Relaxed structures from a DFT study of N on O's site next to a vacancy of In in InGaZnO4 (P2/m)

They can include metastable forms and reference structures, such as a clean host or a free molecule. Learned potentials proposed many of the starting structures, and made any amorphous part.

A periodic cell (Ga24In23NO95Zn24, charge +2), relaxed in DD-r2SCAN (24.7% exact exchange):
167
Lattice="-9.4467 3.2725 -8.5453 -1.9887 -9.8174 8.5453 -7.7065 6.545 8.5453" pbc="T T T"
O -11.347 4.958 -5.356
O -8.492 3.265 -5.285
In -10.433 0.006 -4.294
In -10.42 3.266 -4.321
In -7.603 1.64 -4.164
O -12.338 3.25 -3.347
O -9.519 -1.634 -3.163
O -6.62 -0.028 -3.235
O -9.524 1.646 -3.147
Zn -12.33 0.014 -1.429
Zn -12.35 3.311 -1.423
Zn -6.657 -0.014 -1.261
Ga -9.512 -1.642 -1.229
Ga -9.51 1.64 -1.2
Ga -3.761 1.682 -1.153
Zn -6.642 3.29 -1.209
Ga -9.499 4.89 -1.15
Zn -12.374 6.531 -1.245
Ga -15.268 8.167 -1.199
O -10.418 0.001 -1.064
O -10.446 -3.275 -1.001
O -7.661 -1.692 -0.964
O -4.67 0.041 -0.973
O -13.446 1.657 -0.986
O -10.448 3.266 -0.994
O -7.668 1.641 -0.933
O -13.371 4.871 -0.869
O -9.378 -4.911 0.812
O -15.086 8.179 0.835
O -6.805 -3.392 0.917
O -9.487 -1.654 0.851
O -3.753 -1.623 0.937
Ga -13.358 1.631 0.91
O -9.48 1.644 0.876
O -9.477 4.886 0.94
Ga -13.333 -1.566 1.003
O -12.438 0.049 1
O -6.771 -0.029 0.989
O -3.756 1.703 0.96
O -6.716 3.266 1.034
O -15.19 4.871 0.996
O -12.526 6.602 0.973
O -1.017 0.045 1.073
Zn -4.788 -3.287 1.219
O -12.481 -3.177 1.158
Ga -7.667 -1.678 1.183
Ga -1.9 -1.622 1.197
Zn -4.788 0.033 1.249
Ga -7.656 1.627 1.215
O -12.495 3.215 1.172
Zn -10.476 -6.545 1.283
Zn -10.49 -3.266 1.309
Zn -10.501 3.248 1.332
Ga -13.369 4.889 1.279
Zn -16.196 6.531 1.287
Ga -7.656 -4.943 1.427
Zn -10.461 -0.001 1.354
O -15.064 1.596 1.44
O -7.643 -1.691 3.09
O -1.906 -1.63 3.123
O -7.663 1.631 3.128
O -7.658 -4.963 3.245
O -4.868 -3.273 3.186
O -10.349 -0.035 3.229
O -4.837 0.036 3.213
O -13.324 4.921 3.2
O -7.694 4.89 3.153
O -10.534 -3.344 3.273
O -13.408 -1.287 3.252
O -10.571 3.276 3.288
O -10.598 6.538 3.269
O -16.228 6.579 3.27
O -13.368 8.206 3.288
O -16.296 3.252 3.386
O -4.836 3.331 3.375
N -13.26 -0.136 3.713
In -3.844 -1.626 4.115
In -3.891 -4.881 4.181
In -6.731 -3.256 4.234
In -6.749 0.002 4.172
In -3.856 1.628 4.235
In -15.284 4.92 4.246
In -9.625 -1.623 4.297
In -9.658 1.556 4.319
In -6.792 3.214 4.271
In -9.582 4.892 4.278
In -6.702 -6.537 4.445
In -9.575 -4.917 4.364
In -12.343 -3.327 4.425
In -12.321 3.327 4.435
In -12.421 6.548 4.374
In -15.542 1.705 4.646
In -15.483 -1.735 4.715
O -13.831 0.012 4.802
O -2.97 -6.501 5.218
O -2.919 -3.243 5.19
O -14.245 3.225 5.179
O -14.262 -3.332 5.279
O -8.569 -3.267 5.288
O -5.751 -1.619 5.254
O -8.531 -0.038 5.319
O -8.649 3.23 5.278
O -8.61 -6.542 5.358
O -5.759 -4.842 5.394
O -5.761 1.597 5.409
O -17.515 1.658 5.413
O -5.749 -8.171 5.457
O -11.464 -4.998 5.457
O -11.366 -1.852 5.491
O -11.41 1.794 5.478
O -11.458 4.967 5.475
O -15.391 -1.577 7.02
O -15.402 1.525 6.972
Ga -5.8 -1.627 7.078
Zn -2.921 -6.541 7.152
Zn -14.355 3.225 7.232
Zn -8.64 3.251 7.236
Zn -8.669 6.57 7.24
Ga -5.785 -4.849 7.301
Zn -8.606 -3.252 7.253
Ga -11.466 -1.672 7.331
Zn -8.603 -0.023 7.271
Ga -17.268 1.62 7.327
Ga -11.472 1.627 7.315
Ga -5.759 1.595 7.331
Zn -14.327 -0.018 7.449
Ga -11.475 4.931 7.396
O -6.642 -6.48 7.52
O -12.406 -0.024 7.523
O -3.934 -4.874 7.595
O -12.418 -3.306 7.587
O -6.624 -3.198 7.555
O -6.611 -0.071 7.616
O -18.153 -0.016 7.585
O -6.66 3.221 7.58
O -12.41 3.292 7.567
O -3.91 -8.126 7.69
O -9.639 -4.863 7.687
O -9.619 -1.651 7.723
O -9.625 1.602 7.682
O -9.63 4.914 7.665
O -5.719 -4.855 9.549
O -11.47 -1.653 9.476
O -14.534 -0.025 9.49
O -11.467 1.613 9.455
O -8.684 -0.009 9.638
O -8.71 3.281 9.58
O -8.638 -3.282 9.71
Ga -9.612 1.632 9.732
Ga -3.903 -8.127 9.807
Ga -9.618 -4.903 9.78
Zn -12.493 -3.286 9.846
Ga -9.613 -1.646 9.762
Zn -12.457 -0.018 9.845
Zn -6.749 -6.486 9.943
Zn -6.723 -0.058 9.935
Ga -15.357 -1.647 10.013
Zn -6.704 -3.267 10.113
O -9.701 -1.638 11.687
O -9.67 1.672 11.669
O -12.623 0.003 11.8
O -6.734 -3.302 12.176
In -8.816 -3.287 12.802
In -11.605 -1.633 12.778
In -8.795 0.044 12.767
O -10.68 -3.26 13.823
O -8.04 -4.946 13.981

A periodic cell (Ga24In23NO95Zn24, charge +1, net moment 1 μB), relaxed in DD-r2SCAN (24.7% exact exchange):
167
Lattice="-9.4467 3.2725 -8.5453 -1.9887 -9.8174 8.5453 -7.7065 6.545 8.5453" pbc="T T T"
O -11.36 4.95 -5.371
O -8.515 3.253 -5.277
In -10.43 0.007 -4.299
In -10.426 3.286 -4.298
In -7.602 1.64 -4.169
O -12.348 3.235 -3.326
O -9.504 -1.619 -3.16
O -6.614 -0.037 -3.237
O -9.524 1.644 -3.147
Zn -12.335 -0.005 -1.381
Zn -12.363 3.29 -1.397
Zn -6.655 -0.017 -1.261
Zn -12.377 6.534 -1.267
Ga -9.495 -1.651 -1.227
Ga -9.51 1.639 -1.205
Ga -3.767 1.677 -1.173
Zn -6.65 3.292 -1.241
Ga -9.516 4.901 -1.193
Ga -15.236 8.176 -1.218
O -10.416 -3.297 -1.074
O -7.642 -1.701 -0.997
O -10.411 -0.004 -1.048
O -4.67 0.034 -0.981
O -10.451 3.267 -1.015
O -13.486 1.644 -0.925
O -7.666 1.639 -0.947
O -13.362 4.867 -0.871
O -9.476 -1.669 0.829
O -15.092 8.189 0.837
O -9.462 -4.907 0.876
O -3.751 -1.628 0.932
O -9.48 1.653 0.868
O -3.761 1.688 0.946
O -9.498 4.882 0.933
O -6.776 -3.327 1.012
O -12.438 0.04 1.02
O -6.775 -0.024 0.985
O -1.014 0.032 1.048
Ga -13.363 1.615 0.971
O -6.733 3.271 1.021
O -15.18 4.894 0.967
O -12.525 6.584 0.995
O -12.478 -3.195 1.127
Ga -7.658 -4.945 1.247
Zn -4.795 -3.284 1.232
Ga -7.661 -1.674 1.205
Ga -13.354 -1.572 1.152
Ga -1.901 -1.626 1.203
Ga -7.659 1.632 1.215
O -12.498 3.21 1.168
Zn -10.477 -6.544 1.293
Zn -10.489 -3.272 1.321
Zn -10.453 -0.01 1.34
Zn -4.79 0.027 1.252
Zn -10.504 3.249 1.338
Ga -13.363 4.89 1.286
Zn -16.19 6.551 1.294
O -15.027 1.607 1.686
O -7.648 -1.665 3.111
O -1.908 -1.622 3.13
O -7.65 1.639 3.127
O -7.709 4.889 3.146
O -7.658 -4.973 3.153
O -4.831 -3.287 3.208
O -13.47 -1.407 3.244
O -10.266 -0.03 3.203
O -4.835 0.021 3.218
O -13.331 4.9 3.211
O -10.538 -3.308 3.275
O -10.582 3.274 3.293
O -4.841 3.285 3.347
O -16.34 3.352 3.293
O -10.585 6.54 3.273
O -16.22 6.578 3.274
O -13.373 8.191 3.28
N -13.276 -0.143 3.734
In -3.839 -1.636 4.129
In -15.433 1.624 4.09
In -3.869 -4.891 4.234
In -6.735 -3.286 4.163
In -6.749 0.004 4.178
In -3.856 1.618 4.246
In -9.577 -4.906 4.307
In -9.617 -1.615 4.318
In -9.647 1.562 4.319
In -6.776 3.224 4.266
In -15.284 4.908 4.268
In -9.58 4.894 4.272
In -6.709 -6.519 4.397
In -12.381 -3.244 4.364
In -12.419 6.548 4.36
In -12.33 3.304 4.459
In -15.442 -1.716 4.598
O -14.075 -0.012 4.829
O -14.297 3.095 5.103
O -2.904 -3.239 5.227
O -5.76 -1.64 5.245
O -8.612 -6.528 5.326
O -2.935 -6.523 5.259
O -14.283 -3.347 5.276
O -8.547 -3.282 5.276
O -8.52 -0.024 5.344
O -8.635 3.24 5.272
O -5.755 -8.165 5.44
O -11.482 -4.956 5.424
O -5.766 -4.836 5.413
O -17.227 1.62 5.356
O -5.768 1.581 5.423
O -11.348 -1.854 5.497
O -11.381 1.797 5.492
O -11.463 4.963 5.468
O -15.374 -1.586 7.067
Ga -5.811 -1.638 7.05
Zn -2.919 -6.531 7.218
Zn -8.633 -3.258 7.24
Zn -14.361 3.213 7.16
Zn -8.63 3.256 7.229
Ga -5.769 -4.865 7.337
Ga -11.466 -1.665 7.323
Zn -8.617 -0.014 7.29
Ga -17.201 1.619 7.292
Ga -11.462 1.633 7.328
Ga -5.75 1.604 7.341
Zn -8.65 6.568 7.254
Zn -14.289 -0.029 7.357
Ga -11.475 4.926 7.392
O -6.658 -6.497 7.506
O -18.122 -0.002 7.528
O -12.377 -0.018 7.528
O -15.351 1.574 7.504
O -12.423 3.295 7.54
O -3.924 -4.875 7.635
O -12.422 -3.294 7.598
O -6.627 -3.185 7.624
O -6.655 3.235 7.568
O -3.918 -8.139 7.681
O -9.662 -4.878 7.66
O -9.628 -1.645 7.711
O -6.597 -0.089 7.658
O -9.616 1.625 7.695
O -9.629 4.908 7.66
O -5.738 -4.889 9.48
O -11.473 -1.645 9.503
O -14.487 -0.067 9.511
O -11.467 1.625 9.457
O -8.701 -3.281 9.635
O -8.703 -0.01 9.607
O -8.706 3.281 9.605
Ga -3.908 -8.141 9.798
Ga -9.647 -4.907 9.773
Zn -12.497 -3.283 9.839
Ga -9.63 -1.641 9.774
Ga -9.617 1.636 9.76
Zn -6.767 -6.508 9.925
Zn -12.472 -0.008 9.853
Zn -6.739 -0.023 9.868
Zn -6.753 -3.293 9.955
Ga -15.351 -1.645 9.995
O -9.67 -1.626 11.713
O -9.662 1.652 11.696
O -12.589 0.012 11.824
O -6.881 -3.411 11.938
In -8.794 -3.29 12.819
In -11.592 -1.63 12.789
In -8.75 0.022 12.844
O -10.656 -3.257 13.828
O -7.978 -4.952 13.956

A periodic cell (Ga24In23NO95Zn24, net moment 2 μB), relaxed in DD-r2SCAN (24.7% exact exchange):
167
Lattice="-9.4467 3.2725 -8.5453 -1.9887 -9.8174 8.5453 -7.7065 6.545 8.5453" pbc="T T T"
O -11.391 4.931 -5.388
O -8.562 3.257 -5.27
In -10.552 0.053 -4.497
In -7.582 1.607 -4.319
In -10.449 3.285 -4.272
O -6.564 0.004 -3.349
O -12.348 3.29 -3.292
O -9.537 1.574 -3.225
O -7.839 -1.66 -1.536
Zn -12.375 -0.016 -1.368
Zn -6.692 -0.049 -1.373
Ga -9.509 1.57 -1.3
Ga -3.777 1.631 -1.274
Zn -6.655 3.235 -1.332
Zn -12.366 3.26 -1.314
Zn -12.381 6.559 -1.298
Ga -15.226 8.177 -1.291
O -10.395 -0.107 -1.174
Ga -9.499 4.873 -1.235
O -4.713 0.011 -1.082
O -10.391 3.215 -1.075
O -7.684 1.593 -0.968
O -10.378 -3.308 -0.918
Ga -9.512 -1.689 -0.911
O -13.359 1.613 -0.919
O -13.373 4.902 -0.93
O -3.786 -1.606 0.892
O -6.797 -0.078 0.938
O -9.504 1.563 0.868
O -3.774 1.628 0.898
O -15.194 4.895 0.904
O -9.481 4.872 0.884
O -9.471 -4.931 0.982
O -12.462 -3.275 1.03
O -6.807 -3.177 0.971
O -9.401 -1.622 0.982
O -12.438 -0.02 1.009
O -1.039 0.031 1.009
O -6.76 3.224 1.002
O -12.449 3.26 1.002
O -12.462 6.547 0.994
O -15.2 8.133 1.04
Ga -7.633 -4.897 1.226
Zn -4.805 -3.241 1.245
Ga -13.372 -1.629 1.245
Ga -1.947 -1.603 1.155
Ga -13.366 1.628 1.215
Ga -7.672 1.598 1.201
Ga -13.354 4.9 1.193
Zn -10.5 -6.582 1.285
Zn -4.806 0.009 1.284
Zn -10.487 3.235 1.27
Zn -16.214 6.508 1.318
Zn -10.494 -3.334 1.377
Zn -10.527 0.01 1.41
Ga -7.616 -1.626 1.511
O -1.985 -1.539 3.091
O -13.333 1.608 3.122
O -7.655 1.594 3.134
O -13.292 4.908 3.115
O -7.637 4.902 3.122
O -7.618 -4.871 3.164
O -4.917 -3.194 3.226
O -13.366 -1.641 3.152
O -10.489 3.244 3.243
O -4.816 3.282 3.243
O -10.523 6.513 3.223
O -13.338 8.177 3.156
O -10.528 -3.253 3.314
O -7.666 -1.617 3.324
O -10.524 -0.033 3.333
O -4.881 0.038 3.26
O -16.097 3.326 3.308
O -16.306 6.422 3.358
In -3.875 -4.824 4.115
In -6.688 -6.554 4.247
In -3.888 -1.591 4.232
In -12.379 3.245 4.217
In -6.708 3.292 4.228
In -9.531 4.909 4.243
In -12.375 6.546 4.24
In -9.561 -4.928 4.266
In -12.442 -3.267 4.296
In -15.306 -1.61 4.257
In -12.445 0.009 4.292
In -9.554 1.633 4.301
In -15.345 1.668 4.286
In -3.864 1.662 4.267
In -15.15 4.849 4.254
In -6.71 -3.279 4.39
In -9.596 -1.64 4.427
In -6.707 0.038 4.399
O -8.587 -6.573 5.239
O -2.896 -3.237 5.209
O -5.691 -8.172 5.346
N -2.601 -6.401 5.306
O -8.613 -3.313 5.318
O -14.338 -3.25 5.272
O -14.319 0 5.255
O -8.611 0.026 5.337
O -14.198 3.217 5.262
O -8.578 3.277 5.264
O -11.489 -4.92 5.378
O -5.712 -4.932 5.368
O -11.523 -1.644 5.411
O -5.742 -1.624 5.418
O -11.465 1.637 5.392
O -5.759 1.684 5.396
O -11.451 4.903 5.355
O -17.043 1.397 5.517
Zn -14.375 0.01 7.211
Zn -14.387 3.286 7.207
Zn -8.627 3.297 7.238
Zn -8.63 6.557 7.227
Ga -5.749 -4.923 7.309
Zn -8.641 -3.297 7.301
Ga -11.508 -1.644 7.345
Zn -8.641 0.017 7.325
Ga -17.167 1.582 7.331
Ga -5.766 1.644 7.344
Ga -11.522 1.651 7.317
Ga -11.499 4.922 7.272
Zn -2.901 -6.556 7.405
Ga -5.758 -1.626 7.36
O -6.67 -6.555 7.481
O -12.396 -3.306 7.499
O -6.644 -3.287 7.468
O -12.416 0 7.481
O -6.661 0.012 7.464
O -12.416 3.307 7.512
O -6.662 3.285 7.522
O -3.94 -8.168 7.597
O -9.658 -4.96 7.6
O -3.917 -4.918 7.609
O -15.404 -1.614 7.64
O -9.667 -1.641 7.583
O -18.118 -0.043 7.616
O -9.678 1.68 7.634
O -9.67 4.93 7.608
O -15.334 1.645 7.719
O -5.745 -4.919 9.435
O -11.495 -1.639 9.403
O -5.76 -1.623 9.429
O -11.544 1.645 9.395
O -8.724 -3.299 9.48
O -8.754 0.011 9.527
O -8.71 3.324 9.54
O -14.45 -0.003 9.623
Ga -9.675 1.668 9.704
Ga -3.943 -8.185 9.789
Zn -6.779 -6.551 9.82
Ga -9.634 -4.929 9.753
Zn -12.482 -3.297 9.802
Zn -6.767 -3.272 9.828
Ga -15.358 -1.64 9.769
Ga -9.646 -1.645 9.769
Zn -12.494 -0.009 9.815
Zn -6.806 0.008 9.964
O -9.845 1.895 11.528
O -9.748 -1.815 11.6
O -6.799 -3.272 11.773
O -12.472 -0.003 11.819
In -11.496 -1.67 12.705
In -8.678 -3.167 12.803
O -9.16 0.467 13.626
O -10.584 -3.262 13.816
O -7.772 -4.913 13.902

A periodic cell (Ga24In23NO95Zn24, charge +2), relaxed in r2SCAN:
167
Lattice="-9.5138 3.2959 -8.5977 -2.0024 -9.8877 8.5977 -7.7605 6.5918 8.5977" pbc="T T T"
O -11.43 4.995 -5.392
O -8.551 3.29 -5.325
In -10.507 0.007 -4.316
In -10.494 3.291 -4.35
In -7.658 1.653 -4.191
O -12.425 3.272 -3.364
O -9.585 -1.646 -3.178
O -6.669 -0.027 -3.246
O -9.592 1.66 -3.163
Zn -12.418 0.015 -1.428
Zn -12.438 3.333 -1.432
Zn -6.705 -0.014 -1.264
Ga -9.581 -1.654 -1.233
Ga -9.579 1.651 -1.204
Ga -3.788 1.696 -1.156
Zn -6.689 3.315 -1.213
Ga -9.569 4.925 -1.154
Zn -12.464 6.578 -1.247
Ga -15.373 8.227 -1.205
O -10.494 0.001 -1.066
O -10.523 -3.301 -0.999
O -7.712 -1.705 -0.964
O -4.708 0.043 -0.975
O -13.542 1.673 -0.991
O -10.53 3.288 -0.99
O -7.72 1.654 -0.933
O -13.459 4.901 -0.867
O -9.443 -4.946 0.817
O -15.193 8.237 0.842
O -6.85 -3.42 0.918
O -9.559 -1.663 0.859
O -3.781 -1.635 0.941
Ga -13.454 1.641 0.923
O -9.551 1.654 0.884
O -9.546 4.92 0.946
Ga -13.423 -1.578 1.015
O -6.814 -0.03 0.991
O -12.516 0.05 0.989
O -3.785 1.716 0.962
O -6.756 3.29 1.036
O -15.303 4.905 0.994
O -12.612 6.651 0.972
O -1.019 0.045 1.075
Zn -4.821 -3.312 1.224
O -12.562 -3.201 1.163
Ga -7.721 -1.691 1.186
Ga -1.912 -1.634 1.201
Ga -7.709 1.639 1.218
O -12.58 3.233 1.193
Zn -10.549 -6.591 1.288
Zn -10.563 -3.291 1.313
Zn -4.821 0.033 1.254
Zn -10.577 3.271 1.336
Ga -13.465 4.922 1.282
Zn -16.31 6.579 1.293
Ga -7.708 -4.98 1.436
Zn -10.533 0 1.368
O -15.168 1.607 1.47
O -7.704 -1.701 3.107
O -1.919 -1.643 3.139
O -7.723 1.643 3.146
O -4.903 -3.297 3.199
O -13.499 -1.312 3.249
O -4.872 0.036 3.225
O -7.748 4.923 3.17
O -13.421 4.959 3.216
O -7.713 -4.999 3.267
O -10.608 -3.365 3.287
O -10.455 -0.034 3.255
O -10.641 3.297 3.301
O -16.344 6.627 3.283
O -10.672 6.584 3.282
O -13.463 8.266 3.31
O -16.411 3.279 3.396
O -4.868 3.355 3.39
N -13.345 -0.134 3.702
In -3.871 -1.638 4.14
In -3.918 -4.916 4.211
In -6.797 0.003 4.198
In -6.78 -3.279 4.258
In -9.695 -1.633 4.322
In -9.728 1.568 4.346
In -3.884 1.64 4.263
In -6.838 3.237 4.3
In -9.65 4.927 4.306
In -15.393 4.957 4.273
In -9.644 -4.951 4.392
In -12.433 -3.347 4.449
In -12.51 6.595 4.402
In -6.749 -6.582 4.478
In -12.411 3.347 4.45
In -15.583 -1.744 4.743
In -15.644 1.716 4.663
O -13.915 0.018 4.812
O -2.941 -3.265 5.232
O -14.346 3.254 5.22
O -2.99 -6.548 5.256
O -14.363 -3.362 5.324
O -8.631 -3.288 5.327
O -5.792 -1.63 5.286
O -8.709 3.253 5.318
O -8.674 -6.588 5.399
O -5.8 -4.873 5.432
O -8.595 -0.038 5.355
O -5.802 1.606 5.449
O -17.635 1.67 5.445
O -5.788 -8.23 5.494
O -11.547 -5.032 5.494
O -11.452 -1.859 5.526
O -11.497 1.803 5.511
O -11.541 5 5.508
O -15.504 1.532 7.011
O -15.493 -1.587 7.064
Ga -5.842 -1.639 7.122
Zn -2.939 -6.588 7.2
Zn -8.665 -3.275 7.3
Zn -8.664 -0.024 7.316
Zn -14.458 3.245 7.279
Zn -8.7 3.274 7.285
Zn -8.729 6.617 7.286
Ga -5.824 -4.883 7.355
Ga -11.55 -1.686 7.379
Ga -17.385 1.63 7.37
Ga -11.555 1.641 7.36
Ga -5.799 1.604 7.385
Ga -11.557 4.966 7.441
Zn -14.428 -0.018 7.496
O -6.694 -6.526 7.569
O -3.957 -4.912 7.642
O -12.512 -3.331 7.643
O -6.674 -3.218 7.616
O -18.284 -0.015 7.638
O -12.501 -0.024 7.569
O -6.709 3.245 7.633
O -12.504 3.317 7.621
O -3.932 -8.184 7.739
O -9.704 -4.896 7.737
O -6.662 -0.077 7.673
O -9.691 1.612 7.725
O -9.695 4.95 7.711
O -9.684 -1.664 7.769
O -11.552 -1.663 9.529
O -14.631 -0.026 9.548
O -11.55 1.622 9.507
O -5.76 -4.891 9.603
O -8.766 3.303 9.629
O -8.738 -0.009 9.69
Ga -9.684 -4.937 9.838
O -8.691 -3.305 9.765
Ga -9.679 -1.657 9.818
Ga -9.679 1.643 9.788
Ga -3.928 -8.185 9.863
Zn -12.581 -3.309 9.904
Zn -12.544 -0.018 9.905
Zn -6.795 -6.533 10.003
Zn -6.768 -0.062 9.99
Ga -15.464 -1.659 10.075
Zn -6.749 -3.29 10.163
O -9.739 1.686 11.737
O -9.769 -1.648 11.754
O -12.712 0.004 11.868
O -6.779 -3.328 12.237
In -8.855 0.045 12.845
In -8.875 -3.31 12.877
In -11.686 -1.645 12.856
O -10.753 -3.283 13.913
O -8.094 -4.979 14.069

A periodic cell (Ga24In23NO95Zn24, charge +1, net moment 1 μB), relaxed in r2SCAN:
167
Lattice="-9.5138 3.2959 -8.5977 -2.0024 -9.8877 8.5977 -7.7605 6.5918 8.5977" pbc="T T T"
O -11.441 4.987 -5.407
O -8.575 3.277 -5.316
In -10.503 0.007 -4.326
In -10.5 3.31 -4.325
In -7.656 1.652 -4.195
O -12.436 3.257 -3.342
O -9.57 -1.631 -3.176
O -6.663 -0.037 -3.248
O -9.592 1.656 -3.162
Zn -12.421 -0.005 -1.385
Zn -12.451 3.312 -1.405
Zn -6.703 -0.018 -1.264
Zn -12.467 6.583 -1.269
Ga -9.564 -1.663 -1.231
Ga -9.579 1.651 -1.209
Ga -3.794 1.69 -1.176
Zn -6.697 3.317 -1.245
Ga -9.585 4.935 -1.197
Ga -15.344 8.235 -1.225
O -10.494 -3.321 -1.076
O -7.693 -1.715 -0.996
O -10.488 -0.004 -1.046
O -4.708 0.035 -0.984
O -10.533 3.29 -1.013
O -13.579 1.657 -0.93
O -7.718 1.652 -0.948
O -13.45 4.898 -0.87
O -9.546 -1.681 0.835
O -15.198 8.248 0.841
O -9.533 -4.941 0.88
O -3.78 -1.64 0.935
O -9.549 1.665 0.874
O -3.79 1.702 0.949
O -9.568 4.916 0.936
O -6.818 -3.352 1.017
O -12.518 0.041 1.021
O -6.817 -0.024 0.986
O -1.016 0.033 1.049
Ga -13.458 1.624 0.982
O -6.773 3.296 1.022
O -15.292 4.929 0.967
O -12.611 6.634 0.992
O -12.559 -3.217 1.13
Ga -7.712 -4.981 1.249
Zn -4.828 -3.308 1.237
Ga -7.714 -1.687 1.208
Ga -13.446 -1.583 1.157
Ga -1.913 -1.638 1.206
Ga -7.711 1.645 1.218
O -12.582 3.228 1.184
Zn -10.551 -6.59 1.298
Zn -10.563 -3.296 1.328
Zn -10.523 -0.009 1.349
Zn -4.822 0.026 1.257
Zn -10.579 3.272 1.342
Ga -13.458 4.923 1.288
Zn -16.303 6.599 1.298
O -15.135 1.617 1.702
O -7.706 -1.674 3.128
O -1.921 -1.634 3.145
O -7.707 1.65 3.144
O -7.713 -5.01 3.17
O -4.863 -3.311 3.22
O -10.355 -0.031 3.223
O -4.87 0.022 3.231
O -13.427 4.936 3.227
O -7.763 4.923 3.162
O -10.612 -3.33 3.291
O -13.565 -1.423 3.26
O -10.654 3.294 3.307
O -16.457 3.379 3.303
O -16.334 6.626 3.287
O -10.66 6.586 3.285
O -13.468 8.248 3.303
O -4.874 3.311 3.364
N -13.355 -0.139 3.751
In -15.537 1.636 4.108
In -6.783 -3.31 4.185
In -3.866 -1.648 4.154
In -6.797 0.005 4.205
In -9.644 -4.94 4.333
In -3.896 -4.926 4.261
In -9.685 -1.626 4.345
In -9.716 1.572 4.343
In -3.883 1.63 4.273
In -6.824 3.247 4.292
In -15.391 4.944 4.295
In -9.648 4.929 4.298
In -6.756 -6.565 4.426
In -12.469 -3.265 4.391
In -12.507 6.594 4.389
In -12.421 3.323 4.477
In -15.547 -1.725 4.632
O -14.162 -0.001 4.861
O -14.402 3.121 5.146
O -2.956 -6.571 5.298
O -14.383 -3.375 5.319
O -8.607 -3.305 5.315
O -2.924 -3.261 5.265
O -5.801 -1.652 5.278
O -8.696 3.263 5.31
O -8.674 -6.574 5.367
O -5.806 -4.868 5.448
O -8.582 -0.023 5.382
O -17.345 1.632 5.392
O -5.794 -8.224 5.476
O -11.563 -4.991 5.461
O -11.434 -1.858 5.531
O -5.808 1.591 5.461
O -11.469 1.801 5.522
O -11.544 4.996 5.502
Ga -5.852 -1.651 7.096
O -15.479 -1.594 7.099
Zn -14.463 3.235 7.208
Zn -2.939 -6.577 7.266
Zn -8.693 -3.281 7.287
Zn -8.678 -0.015 7.336
Ga -17.323 1.631 7.339
Zn -8.69 3.279 7.276
Zn -8.711 6.615 7.301
Ga -5.809 -4.899 7.386
Ga -11.549 -1.678 7.37
Zn -14.391 -0.031 7.409
Ga -11.546 1.646 7.371
Ga -5.79 1.615 7.393
Ga -11.557 4.961 7.438
O -6.709 -6.542 7.554
O -18.254 -0.001 7.582
O -12.472 -0.017 7.578
O -15.455 1.584 7.56
O -12.517 3.319 7.591
O -6.705 3.26 7.621
O -3.942 -8.197 7.73
O -9.728 -4.912 7.71
O -3.948 -4.91 7.682
O -12.516 -3.318 7.651
O -6.677 -3.206 7.681
O -6.648 -0.093 7.713
O -9.683 1.637 7.738
O -9.693 4.944 7.706
O -9.693 -1.657 7.757
O -5.779 -4.926 9.536
O -11.55 1.636 9.51
O -11.556 -1.656 9.555
O -14.584 -0.072 9.567
O -8.756 -3.304 9.689
O -8.759 -0.01 9.656
O -8.763 3.304 9.656
Ga -9.713 -4.942 9.829
Ga -9.696 -1.652 9.829
Ga -9.684 1.647 9.816
Ga -3.934 -8.198 9.854
Zn -12.585 -3.306 9.896
Zn -12.558 -0.008 9.911
Zn -6.785 -0.027 9.923
Zn -6.813 -6.554 9.987
Zn -6.799 -3.316 10.01
Ga -15.458 -1.658 10.059
O -9.737 -1.637 11.78
O -9.729 1.663 11.765
O -12.678 0.013 11.889
O -6.927 -3.439 12.004
In -8.854 -3.312 12.896
In -11.673 -1.641 12.866
In -8.81 0.022 12.924
O -10.731 -3.28 13.919
O -8.038 -4.986 14.044
